Relaxed point defects in GaN (Fm-3m)

Each is one defect in a periodic cell, named by the atoms that it adds and removes. Nearby atoms may have rearranged, and its site needn't be the most stable one. Unless it was free, the lattice is the bulk crystal's, which may come from another functional.

One N vacancy (Ga48N47), relaxed in r2SCAN:
95
Lattice="-4.2169 8.4338 4.2169 8.4338 -4.2169 4.2169 18.976 0 2.1084" pbc="T T T"
Ga 0.003 0.002 0.002
N 4.198 0.016 2.11
Ga 6.337 0.001 2.11
N 8.439 -0.003 2.11
Ga 10.543 0 2.098
N 12.647 -0.007 2.11
Ga 14.756 -0.001 2.112
N 16.87 0.003 2.114
Ga 4.249 2.108 2.109
N 6.325 2.109 2.108
Ga 8.44 2.109 2.109
N 8.452 -2.109 4.232
Ga 10.542 -2.109 4.182
N 12.63 -2.11 4.235
Ga 14.767 -2.108 4.216
N 16.877 -2.103 4.22
Ga 18.975 -2.118 4.216
N 21.084 -2.111 4.217
Ga 4.213 0.002 4.216
N 6.325 0 4.217
Ga 8.438 -0.002 4.218
N 10.543 -0.02 4.235
Ga 12.648 -0.004 4.219
N 14.753 -0.003 4.22
Ga 16.858 -0.002 4.218
N 18.996 0.016 4.218
Ga 21.085 -0.035 4.218
N 4.199 2.109 4.202
Ga 6.337 2.108 4.216
N 8.439 2.107 4.218
Ga 10.543 2.121 4.213
N 12.645 2.112 4.212
Ga 14.752 2.108 4.216
N 16.868 2.108 4.217
Ga 18.944 2.109 4.217
Ga 0.003 4.214 4.215
N 2.108 4.2 4.199
Ga 4.214 4.215 4.214
N 6.323 4.214 4.212
Ga 8.437 4.218 4.213
N 10.545 4.224 4.215
Ga 12.65 4.217 4.227
N 14.754 4.22 4.215
Ga 16.856 4.216 4.215
N 0 6.325 4.217
Ga 2.107 6.337 4.217
N 4.212 6.322 4.215
N 18.981 -2.112 6.33
Ga 21.084 -2.121 6.329
N 23.188 -2.107 6.324
Ga 25.289 -2.108 6.326
N 8.452 -0.016 6.324
Ga 10.542 0.035 6.324
N 12.63 -0.016 6.324
Ga 14.768 0.002 6.325
N 16.873 0.003 6.322
Ga 18.979 0.004 6.323
N 21.084 0.02 6.307
N 6.326 2.109 6.324
Ga 8.435 2.121 6.325
N 10.543 2.111 6.325
Ga 12.651 2.118 6.327
N 14.749 2.103 6.322
Ga 16.86 2.108 6.326
N 18.996 2.11 6.307
N 4.217 4.217 6.325
Ga 6.325 4.217 6.312
N 8.432 4.221 6.327
Ga 10.541 4.222 6.327
N 12.65 4.221 6.328
Ga 14.758 4.217 6.326
N 16.869 4.212 6.32
N 2.108 6.325 6.327
Ga 4.217 6.324 6.314
N 6.327 6.323 6.323
Ga 8.435 6.325 6.317
N 10.537 6.327 6.336
Ga 12.654 6.327 6.33
N 14.764 6.328 6.327
Ga 16.869 6.314 6.325
Ga 21.084 2.109 6.361
Ga 14.756 2.107 8.429
N 16.872 2.107 8.423
Ga 18.975 2.109 8.442
N 21.082 2.111 8.436
Ga 23.193 2.11 8.445
Ga 8.431 4.22 8.436
N 10.541 4.222 8.439
Ga 12.651 4.216 8.433
N 14.76 4.213 8.431
Ga 16.869 4.212 8.432
N 18.978 4.213 8.433
Ga 21.085 4.217 8.447
Ga 18.975 6.313 8.434
N 6.326 4.234 8.451
